Crystal record: RhCo6Pt (P4/mmm)

The starting structure is a guess, made by putting other elements into another crystal's structure, and relaxing or resizing it with learned potentials.

GPAW relaxed the cell in PBEsol, with GPAW's PBE PAW data sets, plane waves to 650 eV, Gaussian smearing of 0.1 eV. That geometry also served for r2SCAN (VASP) and r2SCAN-L (VASP). A copy was also relaxed with the machine-learned potential MACE-MPA-0.

Computing times, on virtual CPUs of a shared AMD EPYC server
Method | k-points | One run
PBEsol (GPAW) | 10×10×5 | 4.2 min on 8 CPUs
r2SCAN (VASP) | 10×10×5 | not given
r2SCAN-L (VASP) | 10×10×5 | not given
MACE-MPA-0 | n/a | under 1 s on 1 CPU
PBEsol+DMFT (w2dynamics) | 10×10×6 | not given
One run is the wall time to compute the 8-atom cell from scratch, at fixed geometry with those k-points, plus any analysis of its bands, orbitals and charges, which differs between methods. DMFT's k-points and times are for primitive cells, which can have fewer atoms, and one run covers its bands and all the iterations of its loop.

r2SCAN-L is an orbital-free form of r2SCAN, which takes the density's Laplacian in place of the kinetic energy density. The density of states is a broadened average over interpolated bands, and can be 20% or more from the value at the Fermi level itself. The spins were started parallel, and another order may lie lower.

{"space_group": "P4/mmm (No. 123)", "abc_angstrom": [3.6, 3.6, 7.183], "angles": [90, 90, 90], "sites": [["Co", "1a", 0, 0, 0], ["Co", "1b", 0, 0, 0.5], ["Co", "4i", 0, 0.5, 0.2474], ["Rh", "1c", 0.5, 0.5, 0], ["Pt", "1d", 0.5, 0.5, 0.5]]}

At 0 K, MACE-MPA-0 finds no imaginary vibration in a supercell of 32 atoms.

Formation energy (eV/atom): PBEsol gives 0.015, MACE-MPA-0 gives 0.000
Spin moment per atom (μB): PBEsol gives 1.43, r2SCAN gives 1.63, r2SCAN-L gives 1.50
Volume per atom (Å³): PBEsol gives 11.64, MACE-MPA-0 gives 12.13
Bulk modulus (GPa): MACE-MPA-0 gives 204
Density of states at E_F (states/eV per atom): PBEsol gives 1.29, r2SCAN gives 0.70, r2SCAN-L gives 1.12

It has no band gap in PBEsol, and the states at the Fermi level are mainly Co d. Dynamical mean-field theory (PBEsol+DMFT in w2dynamics; U = 7.3 eV and J = 0.88 eV on Co d; U = 4.5 eV and J = 0.67 eV on Rh d) describes the paramagnet at 600 K. Such results depend on U and J. The paramagnet is a Fermi liquid. It has a mass enhancement of 2.2 and unscreened d moments of up to 0.9 μB.